Relaxed structures: amorphous Hf0.8La0.2O1.38N0.35 on GaN

The learned potential PET-MAD made the insulator by melting and quenching. DFT then relaxed each cell, the stacks only partly.

A periodic stack with two interfaces, and hydrogen caps where the channel is cut (Ga120H18Hf32La8N136O61), relaxed in r2SCAN:
375
Lattice="9.5674 5.5237 0 -9.5674 5.5237 0 0 0 45.9714" pbc="T T T"
Ga -1.534 8.273 0.014
Ga -4.671 2.729 0.059
Ga -4.758 8.246 0.126
Ga 6.445 5.5 0.204
Ga 1.666 8.262 0.384
N 0.066 1.801 0.613
N -7.921 4.597 0.607
N -1.51 4.58 0.552
N 1.648 4.566 0.606
N -6.349 7.318 0.648
N -3.124 7.332 0.632
N 0.052 7.316 0.604
N 3.262 7.315 0.622
N -3.115 1.817 0.723
N -4.713 4.569 0.676
N 4.816 4.569 0.697
N -1.49 10.093 0.671
Ga 0.006 1.841 2.542
Ga -1.581 4.592 2.526
Ga 1.596 4.591 2.547
Ga -3.168 1.849 2.625
Ga 3.179 1.841 2.588
Ga -7.973 4.637 2.604
Ga -4.771 4.606 2.595
Ga 4.78 4.6 2.622
Ga -0.016 7.34 2.612
Ga 3.223 7.342 2.623
Ga -3.182 7.353 2.588
Ga -1.569 10.126 2.602
N 0 0 3.237
N -4.784 2.762 3.237
N -1.595 2.762 3.237
N 1.595 2.762 3.237
N 4.784 2.762 3.237
N -6.378 5.524 3.237
N -3.189 5.524 3.237
N 0 5.524 3.237
N 3.189 5.524 3.237
N 6.378 5.524 3.237
N -1.595 8.286 3.237
N 1.595 8.286 3.237
Ga 0 0 5.194
Ga -4.784 2.762 5.194
Ga -1.595 2.762 5.194
Ga 1.595 2.762 5.194
Ga 4.784 2.762 5.194
Ga -6.378 5.524 5.194
Ga -3.189 5.524 5.194
Ga 0 5.524 5.194
Ga 3.189 5.524 5.194
Ga 6.378 5.524 5.194
Ga -1.595 8.286 5.194
Ga 1.595 8.286 5.194
N -3.189 1.841 5.835
N 0 1.841 5.835
N 3.189 1.841 5.835
N -7.973 4.603 5.835
N -4.784 4.603 5.835
N -1.595 4.603 5.835
N 1.595 4.603 5.835
N 4.784 4.603 5.835
N 7.973 4.603 5.835
N -3.189 7.365 5.835
N 0 7.365 5.835
N 3.189 7.365 5.835
Ga -3.189 1.841 7.792
Ga 0 1.841 7.792
Ga 3.189 1.841 7.792
Ga -7.973 4.603 7.792
Ga -4.784 4.603 7.792
Ga -1.595 4.603 7.792
Ga 1.595 4.603 7.792
Ga 4.784 4.603 7.792
Ga 7.973 4.603 7.792
Ga -3.189 7.365 7.792
Ga 0 7.365 7.792
Ga 3.189 7.365 7.792
N 0 0 8.432
N -4.784 2.762 8.432
N -1.595 2.762 8.432
N 1.595 2.762 8.432
N 4.784 2.762 8.432
N -6.378 5.524 8.432
N -3.189 5.524 8.432
N 0 5.524 8.432
N 3.189 5.524 8.432
N 6.378 5.524 8.432
N -1.595 8.286 8.432
N 1.595 8.286 8.432
Ga 0 0 10.389
Ga -4.784 2.762 10.389
Ga -1.595 2.762 10.389
Ga 1.595 2.762 10.389
Ga 4.784 2.762 10.389
Ga -6.378 5.524 10.389
Ga -3.189 5.524 10.389
Ga 0 5.524 10.389
Ga 3.189 5.524 10.389
Ga 6.378 5.524 10.389
Ga -1.595 8.286 10.389
Ga 1.595 8.286 10.389
N -3.189 1.841 11.029
N 0 1.841 11.029
N 3.189 1.841 11.029
N -7.973 4.603 11.029
N -4.784 4.603 11.029
N -1.595 4.603 11.029
N 1.595 4.603 11.029
N 4.784 4.603 11.029
N 7.973 4.603 11.029
N -3.189 7.365 11.029
N 0 7.365 11.029
N 3.189 7.365 11.029
H -3.189 1.841 12.049
H 0 1.841 12.049
H 3.189 1.841 12.049
H -7.973 4.603 12.049
H -1.595 4.603 12.049
H 4.784 4.603 12.049
H -3.189 7.365 12.049
H 0 7.365 12.049
H 3.189 7.365 12.049
H -3.189 1.841 16.009
H 0 1.841 16.009
H 3.189 1.841 16.009
H -7.973 4.603 16.009
H -1.595 4.603 16.009
H 4.784 4.603 16.009
H -3.189 7.365 16.009
H 0 7.365 16.009
H 3.189 7.365 16.009
N -3.189 1.841 17.029
N 0 1.841 17.029
N 3.189 1.841 17.029
N -7.973 4.603 17.029
N -4.784 4.603 17.029
N -1.595 4.603 17.029
N 1.595 4.603 17.029
N 4.784 4.603 17.029
N 7.973 4.603 17.029
N -3.189 7.365 17.029
N 0 7.365 17.029
N 3.189 7.365 17.029
Ga 0 0 17.669
Ga -4.784 2.762 17.669
Ga -1.595 2.762 17.669
Ga 1.595 2.762 17.669
Ga 4.784 2.762 17.669
Ga -6.378 5.524 17.669
Ga -3.189 5.524 17.669
Ga 0 5.524 17.669
Ga 3.189 5.524 17.669
Ga 6.378 5.524 17.669
Ga -1.595 8.286 17.669
Ga 1.595 8.286 17.669
N 0 0 19.626
N -4.784 2.762 19.626
N -1.595 2.762 19.626
N 1.595 2.762 19.626
N 4.784 2.762 19.626
N -6.378 5.524 19.626
N -3.189 5.524 19.626
N 0 5.524 19.626
N 3.189 5.524 19.626
N 6.378 5.524 19.626
N -1.595 8.286 19.626
N 1.595 8.286 19.626
Ga -3.189 1.841 20.266
Ga 0 1.841 20.266
Ga 3.189 1.841 20.266
Ga -7.973 4.603 20.266
Ga -4.784 4.603 20.266
Ga -1.595 4.603 20.266
Ga 1.595 4.603 20.266
Ga 4.784 4.603 20.266
Ga 7.973 4.603 20.266
Ga -3.189 7.365 20.266
Ga 0 7.365 20.266
Ga 3.189 7.365 20.266
N -3.189 1.841 22.223
N 0 1.841 22.223
N 3.189 1.841 22.223
N -7.973 4.603 22.223
N -4.784 4.603 22.223
N -1.595 4.603 22.223
N 1.595 4.603 22.223
N 4.784 4.603 22.223
N 7.973 4.603 22.223
N -3.189 7.365 22.223
N 0 7.365 22.223
N 3.189 7.365 22.223
Ga 0 0 22.863
Ga -4.784 2.762 22.863
Ga -1.595 2.762 22.863
Ga 1.595 2.762 22.863
Ga 4.784 2.762 22.863
Ga -6.378 5.524 22.863
Ga -3.189 5.524 22.863
Ga 0 5.524 22.863
Ga 3.189 5.524 22.863
Ga 6.378 5.524 22.863
Ga -1.595 8.286 22.863
Ga 1.595 8.286 22.863
N 0 0 24.82
N -4.784 2.762 24.82
N -1.595 2.762 24.82
N 1.595 2.762 24.82
N 4.784 2.762 24.82
N -6.378 5.524 24.82
N -3.189 5.524 24.82
N 0 5.524 24.82
N 3.189 5.524 24.82
N 6.378 5.524 24.82
N -1.595 8.286 24.82
N 1.595 8.286 24.82
Ga -0.008 1.874 25.435
Ga -7.958 4.606 25.412
Ga -1.631 4.595 25.447
Ga 1.622 4.607 25.43
Ga 7.933 4.605 25.406
Ga -0.01 7.388 25.426
Ga -4.814 4.603 25.514
Ga 4.781 4.593 25.534
Ga -6.373 7.365 25.507
Ga -3.196 7.378 25.537
Ga 3.201 7.351 25.478
Ga 6.366 7.358 25.502
N 7.855 4.675 27.328
N 1.503 10.14 27.345
N -0.053 1.902 27.396
N 3.135 1.871 27.449
N -1.681 4.647 27.424
N 1.584 4.662 27.372
N 3.163 7.343 27.403
N -0.053 7.397 27.405
N 6.312 7.379 27.425
N 4.743 4.568 27.494
N -4.939 4.65 27.47
N -3.185 7.426 27.532
Ga -0.043 5.533 27.683
Ga 9.466 5.567 27.666
Ga 1.587 8.283 27.95
Ga 1.55 2.829 28.039
Ga -3.318 5.549 28.11
Ga 4.715 8.313 28.093
Ga -1.58 8.422 28.121
Ga 4.723 2.742 28.239
Ga -1.669 2.785 28.17
Ga 3.184 5.524 28.209
Ga 6.295 5.546 28.162
Ga -6.603 5.589 28.215
O 1.644 8.48 29.741
O -0.988 9.167 29.705
O 1.32 3.227 29.783
O -3.64 5.499 29.904
O 4.675 8.124 29.919
N -1.824 2.911 29.975
O 3.254 5.472 30.012
O 6.281 5.536 30.023
N -7.281 5.806 30.057
O -4.989 7.962 30.078
Hf 0.545 9.952 30.625
Hf 6.251 7.38 30.855
Hf -5.23 6.076 31.021
Hf 1.419 1.994 31.224
La -1.639 4.708 31.429
La 2.747 7.252 31.372
O -0.183 0.714 31.517
La 4.779 4.23 31.83
O -5.773 4.266 32.127
O 0.812 9 32.293
O 3.109 1.866 32.437
O 4.94 6.633 32.394
O -3.814 5.963 32.457
O 0.02 6.056 32.52
N -2.597 2.862 32.663
N 0.398 3.201 32.703
O 2.753 5.263 32.853
Hf -0.903 1.863 33.26
O -2.929 8.709 33.415
Hf -4.356 4.441 33.55
Hf 1.133 4.885 33.757
Hf 1.954 9.642 33.82
O -8.702 5.963 33.909
O 2.856 7.864 33.896
La -1.067 7.474 33.996
O 4.709 4.776 34.312
O -2.307 5.026 34.292
Hf 4.337 6.674 34.401
O -6.017 5.243 34.547
Hf 2.635 1.689 34.607
O -4.116 2.746 35.138
N 0.595 9.06 35.236
O 1.782 3.515 35.293
Hf 5.967 3.583 35.265
O 0.727 6.268 35.251
O -5.224 7.748 35.392
N -0.909 2.072 35.494
O 7.405 5.065 35.532
Hf -2.318 3.723 35.701
Hf 9.342 5.409 35.652
O -2.484 7.567 36.246
N 1.646 1.073 36.4
O 3.407 6.652 36.411
Hf 1.423 7.635 36.591
Hf 0.57 2.915 36.834
O -0.754 4.487 36.768
O 5.148 4.482 37.045
N -3.494 4.88 37.032
O 2.392 9.381 37.323
Hf -1.814 6.055 37.603
La -4.923 6.967 37.555
La -4.974 3.163 37.681
O -0.476 10.434 37.69
Hf 3.499 5.184 38.033
La 6.895 5.865 37.964
N -0.057 7.344 38.045
Hf -8.083 5.513 38.125
O 1.616 4.326 38.535
O 0.46 1.969 38.761
O -2.594 2.494 38.797
O 2.436 6.881 38.81
O -3.073 6.972 39.042
O 3.859 3.29 39.069
N -6.615 6.312 39.242
Hf -0.645 8.86 39.311
O 7.081 4.13 39.5
N -1.172 5.101 39.498
N 4.742 5.853 39.525
Hf 0.713 6.006 39.67
O -5.702 3.538 39.794
Hf 2.072 2.575 39.994
O 0.925 9.913 39.951
Hf -1.532 3.219 40.319
Hf 5.278 4.015 40.425
Hf 3.602 7.273 40.714
Hf -6.799 4.904 40.831
Hf -2.387 6.318 40.773
N -0.624 7.462 40.856
O 0.498 3.365 41.304
N 1.921 6.137 41.427
O -2.724 4.412 41.535
O -1.521 1.485 41.57
O 1.845 1.076 41.703
O 3.368 3.35 41.662
O -3.421 7.967 41.659
O -5.168 5.759 41.771
O 5.234 7.847 41.794
O 5.945 5.042 42.017
O 2.676 8.832 42.111
La 0.649 7.846 42.783
Hf 0.067 1.68 42.947
Hf 1.923 4.638 42.888
Hf -4.349 4.287 42.958
Hf 6.495 6.881 43.014
Hf -6.171 7.199 43.034
Hf -3.175 9.06 43.329
N 1.742 2.666 43.949
N -1.528 2.356 44.025
O -9.363 5.473 43.984
O 0.486 5.675 43.995
O -3.214 5.376 44.09
O 3.281 5.358 44.082
O -6.021 5.474 44.144
O -1.493 8.336 44.112
O -4.423 2.662 44.229
O -4.736 8.206 44.21
O 6.455 5.313 44.367
Ga -1.542 2.703 45.84
Ga -9.53 5.516 45.823
Ga 0.092 5.465 45.816
Ga 1.638 2.719 45.859
Ga -3.127 5.481 45.899
Ga 3.255 5.454 45.898
Ga -6.28 5.477 45.963

A periodic stack with two interfaces, and hydrogen caps where the channel is cut (Ga120H18Hf32La8N136O61), relaxed in r2SCAN:
375
Lattice="9.5674 5.5237 0 -9.5674 5.5237 0 0 0 45.856" pbc="T T T"
Ga 1.544 2.793 -0.001
Ga -3.22 5.612 0.038
Ga 0.016 5.572 -0.004
Ga 3.187 5.568 0.028
Ga 1.585 8.301 0.106
N 3.144 1.847 0.617
N -3.198 1.869 0.621
N -0.036 1.854 0.638
N -8.011 4.635 0.637
N -1.601 4.641 0.577
N 1.598 4.635 0.64
N 4.788 4.636 0.595
N 7.966 4.637 0.639
N -4.802 4.649 0.654
N -3.218 7.442 0.653
N -0.02 7.382 0.663
N 3.201 7.405 0.672
Ga -3.192 1.846 2.579
Ga -0.005 1.84 2.59
Ga 3.186 1.838 2.569
Ga -7.976 4.614 2.593
Ga -4.791 4.608 2.588
Ga -1.596 4.608 2.572
Ga 1.596 4.607 2.593
Ga 4.787 4.604 2.573
Ga 7.973 4.606 2.587
Ga -3.194 7.38 2.586
Ga -0.008 7.366 2.602
Ga 3.196 7.371 2.606
N 0 0 3.237
N -4.784 2.762 3.237
N -1.595 2.762 3.237
N 1.595 2.762 3.237
N 4.784 2.762 3.237
N -6.378 5.524 3.237
N -3.189 5.524 3.237
N 0 5.524 3.237
N 3.189 5.524 3.237
N 6.378 5.524 3.237
N -1.595 8.286 3.237
N 1.595 8.286 3.237
Ga 0 0 5.194
Ga -4.784 2.762 5.194
Ga -1.595 2.762 5.194
Ga 1.595 2.762 5.194
Ga 4.784 2.762 5.194
Ga -6.378 5.524 5.194
Ga -3.189 5.524 5.194
Ga 0 5.524 5.194
Ga 3.189 5.524 5.194
Ga 6.378 5.524 5.194
Ga -1.595 8.286 5.194
Ga 1.595 8.286 5.194
N -3.189 1.841 5.834
N 0 1.841 5.834
N 3.189 1.841 5.834
N -7.973 4.603 5.834
N -4.784 4.603 5.834
N -1.595 4.603 5.834
N 1.595 4.603 5.834
N 4.784 4.603 5.834
N 7.973 4.603 5.834
N -3.189 7.365 5.834
N 0 7.365 5.834
N 3.189 7.365 5.834
Ga -3.189 1.841 7.791
Ga 0 1.841 7.791
Ga 3.189 1.841 7.791
Ga -7.973 4.603 7.791
Ga -4.784 4.603 7.791
Ga -1.595 4.603 7.791
Ga 1.595 4.603 7.791
Ga 4.784 4.603 7.791
Ga 7.973 4.603 7.791
Ga -3.189 7.365 7.791
Ga 0 7.365 7.791
Ga 3.189 7.365 7.791
N 0 0 8.432
N -4.784 2.762 8.432
N -1.595 2.762 8.432
N 1.595 2.762 8.432
N 4.784 2.762 8.432
N -6.378 5.524 8.432
N -3.189 5.524 8.432
N 0 5.524 8.432
N 3.189 5.524 8.432
N 6.378 5.524 8.432
N -1.595 8.286 8.432
N 1.595 8.286 8.432
Ga 0 0 10.389
Ga -4.784 2.762 10.389
Ga -1.595 2.762 10.389
Ga 1.595 2.762 10.389
Ga 4.784 2.762 10.389
Ga -6.378 5.524 10.389
Ga -3.189 5.524 10.389
Ga 0 5.524 10.389
Ga 3.189 5.524 10.389
Ga 6.378 5.524 10.389
Ga -1.595 8.286 10.389
Ga 1.595 8.286 10.389
N -3.189 1.841 11.029
N 0 1.841 11.029
N 3.189 1.841 11.029
N -7.973 4.603 11.029
N -4.784 4.603 11.029
N -1.595 4.603 11.029
N 1.595 4.603 11.029
N 4.784 4.603 11.029
N 7.973 4.603 11.029
N -3.189 7.365 11.029
N 0 7.365 11.029
N 3.189 7.365 11.029
H -3.189 1.841 12.049
H 0 1.841 12.049
H 3.189 1.841 12.049
H -7.973 4.603 12.049
H -1.595 4.603 12.049
H 4.784 4.603 12.049
H -3.189 7.365 12.049
H 0 7.365 12.049
H 3.189 7.365 12.049
H -3.189 1.841 16.009
H 0 1.841 16.009
H 3.189 1.841 16.009
H -7.973 4.603 16.009
H -1.595 4.603 16.009
H 4.784 4.603 16.009
H -3.189 7.365 16.009
H 0 7.365 16.009
H 3.189 7.365 16.009
N -3.189 1.841 17.029
N 0 1.841 17.029
N 3.189 1.841 17.029
N -7.973 4.603 17.029
N -4.784 4.603 17.029
N -1.595 4.603 17.029
N 1.595 4.603 17.029
N 4.784 4.603 17.029
N 7.973 4.603 17.029
N -3.189 7.365 17.029
N 0 7.365 17.029
N 3.189 7.365 17.029
Ga 0 0 17.669
Ga -4.784 2.762 17.669
Ga -1.595 2.762 17.669
Ga 1.595 2.762 17.669
Ga 4.784 2.762 17.669
Ga -6.378 5.524 17.669
Ga -3.189 5.524 17.669
Ga 0 5.524 17.669
Ga 3.189 5.524 17.669
Ga 6.378 5.524 17.669
Ga -1.595 8.286 17.669
Ga 1.595 8.286 17.669
N 0 0 19.626
N -4.784 2.762 19.626
N -1.595 2.762 19.626
N 1.595 2.762 19.626
N 4.784 2.762 19.626
N -6.378 5.524 19.626
N -3.189 5.524 19.626
N 0 5.524 19.626
N 3.189 5.524 19.626
N 6.378 5.524 19.626
N -1.595 8.286 19.626
N 1.595 8.286 19.626
Ga -3.189 1.841 20.266
Ga 0 1.841 20.266
Ga 3.189 1.841 20.266
Ga -7.973 4.603 20.266
Ga -4.784 4.603 20.266
Ga -1.595 4.603 20.266
Ga 1.595 4.603 20.266
Ga 4.784 4.603 20.266
Ga 7.973 4.603 20.266
Ga -3.189 7.365 20.266
Ga 0 7.365 20.266
Ga 3.189 7.365 20.266
N -3.189 1.841 22.223
N 0 1.841 22.223
N 3.189 1.841 22.223
N -7.973 4.603 22.223
N -4.784 4.603 22.223
N -1.595 4.603 22.223
N 1.595 4.603 22.223
N 4.784 4.603 22.223
N 7.973 4.603 22.223
N -3.189 7.365 22.223
N 0 7.365 22.223
N 3.189 7.365 22.223
Ga 0 0 22.863
Ga -4.784 2.762 22.863
Ga -1.595 2.762 22.863
Ga 1.595 2.762 22.863
Ga 4.784 2.762 22.863
Ga -6.378 5.524 22.863
Ga -3.189 5.524 22.863
Ga 0 5.524 22.863
Ga 3.189 5.524 22.863
Ga 6.378 5.524 22.863
Ga -1.595 8.286 22.863
Ga 1.595 8.286 22.863
N 0 0 24.82
N -4.784 2.762 24.82
N -1.595 2.762 24.82
N 1.595 2.762 24.82
N 4.784 2.762 24.82
N -6.378 5.524 24.82
N -3.189 5.524 24.82
N 0 5.524 24.82
N 3.189 5.524 24.82
N 6.378 5.524 24.82
N -1.595 8.286 24.82
N 1.595 8.286 24.82
Ga -3.173 1.841 25.433
Ga 4.776 4.604 25.448
Ga 3.178 7.356 25.435
Ga -0.003 1.844 25.484
Ga -7.965 4.599 25.49
Ga -4.78 4.608 25.46
Ga -1.583 4.605 25.494
Ga 1.58 4.6 25.498
Ga -6.384 7.35 25.5
Ga 0.01 7.349 25.483
Ga -3.183 7.369 25.471
Ga -1.586 10.116 25.455
N 0.001 1.824 27.443
N -4.749 4.574 27.39
N -1.557 4.602 27.441
N 4.768 4.603 27.401
N 0.049 7.311 27.433
N 3.17 7.321 27.354
N 6.435 7.328 27.363
N -3.166 7.389 27.433
N -1.564 10.077 27.404
N 1.573 4.561 27.464
N -6.374 7.299 27.492
N 1.612 10.097 27.468
Ga 4.812 8.226 27.901
Ga 4.782 2.773 28.018
Ga 3.16 5.513 28.036
Ga 6.402 5.502 27.95
Ga 0.011 11.025 28.032
Ga 1.596 2.718 28.102
Ga -1.611 2.762 28.121
Ga -3.158 5.512 28.057
Ga -1.518 8.23 28.063
Ga 1.628 8.244 28.079
Ga -6.343 5.413 28.191
Ga 0.012 5.514 28.239
O 4.708 7.772 29.638
O 6.404 5.162 29.785
O 4.664 2.811 29.921
O 3.067 5.188 29.898
O 9.369 5.572 29.901
N -3.058 5.736 29.931
O 1.863 8.172 29.942
O -1.015 8.295 29.903
O 1.402 2.694 30.009
N -1.621 2.875 30.02
N -6.059 5.115 30.081
N 0.052 5.582 30.213
Hf -4.72 6.474 30.7
Hf 3.751 8.751 30.935
Hf -1.576 9.919 30.923
Hf -0.309 1.815 31.018
Hf -1.742 4.677 31.004
Hf 4.778 4.778 30.951
Hf 1.525 4.372 31.172
Hf 0.531 7.579 31.353
O -3.935 3.617 32.005
O 4.709 6.585 31.977
O 6.265 3.813 32.102
N 8.024 6.158 32.327
N 0.063 3.38 32.352
O 3.336 4.19 32.373
O 2.318 8.224 32.452
N -0.452 9.021 32.526
O 0.935 5.947 32.718
O -4.644 6.299 32.665
O -1.897 5.343 33.013
Hf 6.419 7.223 32.986
Hf -3.853 4.695 33.761
La 3.2 6.335 33.769
Hf -1.734 10.044 33.829
La -4.816 8.246 33.899
Hf -0.203 4.637 33.962
N 5.958 5.653 34.234
O -5.423 3.542 34.348
O -2.741 3.117 34.428
La 1.838 9.745 34.367
O 1.737 4.6 34.839
O -6.628 6.909 34.752
O -2.764 8.776 35.132
O -0.41 10.641 35.235
O -4.107 5.919 35.529
O -0.205 2.733 35.712
Hf 1.946 2.852 35.874
O -0.749 5.485 35.882
O 1.317 8.187 36.004
Hf 5.69 4.994 36.157
O 4.141 6.332 36.163
N 4.03 3.329 36.46
La -4.29 2.909 36.618
Hf -5.83 6.207 36.684
Hf -0.566 0.953 36.784
O -6.397 4.324 36.782
O 6.958 6.409 36.838
La -2.289 7.067 36.791
O 1.58 0.988 36.855
La 2.06 5.957 37.148
Hf -0.726 4.058 37.415
O 1.369 3.751 37.564
O 6.432 3.812 37.818
O -2.685 4.286 37.753
Hf 1.281 9.228 37.785
O -0.709 8.174 38.332
O -0.24 10.678 38.433
O -0.781 2.237 38.491
N -5.014 6.765 38.514
Hf 4.587 3.307 38.626
N 1.8 7.563 38.838
O 4.839 7.973 38.948
N -0.114 5.248 38.966
O 3.207 4.747 39.099
O -7.125 4.505 39.297
O 2.008 2.025 39.464
Hf -1.884 9.475 39.572
Hf 1.586 3.984 39.929
Hf 0.131 6.982 39.962
Hf 0.3 1.048 40.083
La -2.728 3.337 40.068
Hf 3.288 8.226 40.125
Hf -6.136 6.026 40.191
O 5.827 3.71 40.264
O -1.466 7.928 40.755
O -5.158 4.214 41.048
O 8.443 5.3 41.017
N -0.472 2.528 41.334
O 0.732 5.502 41.436
N -7.826 6.01 41.543
O 2.602 3.491 41.576
O 3.432 6.832 41.622
O 1.334 8.319 41.559
O 6.368 7.102 41.678
O -5.069 6.665 41.792
O -2.29 4.709 41.928
La -3.111 7.92 42.554
Hf -1.512 1.063 42.686
Hf -0.584 4.124 42.696
Hf 2.836 2.087 42.926
Hf 1.71 6.671 42.896
Hf 1.372 10.06 42.923
Hf -4.676 4.791 43.012
Hf 4.907 6.721 43.022
O -1.454 2.735 43.949
N -4.701 2.945 43.924
N -6.525 5.412 43.867
O 9.463 5.514 43.909
O 6.493 5.737 43.939
O 1.362 2.818 44.026
O 4.444 2.81 43.981
O 0.233 5.595 43.982
O 3.242 5.865 44.025
O -1.622 8.4 44.026
O -3.422 5.858 44.081
O 1.558 8.284 44.108
Ga -0.033 0.023 45.848
Ga -4.791 2.826 45.821
Ga -1.614 2.785 45.843
Ga 4.731 2.782 45.814
Ga -6.41 5.523 45.788
Ga 6.4 5.545 45.843
Ga -1.598 8.318 45.814
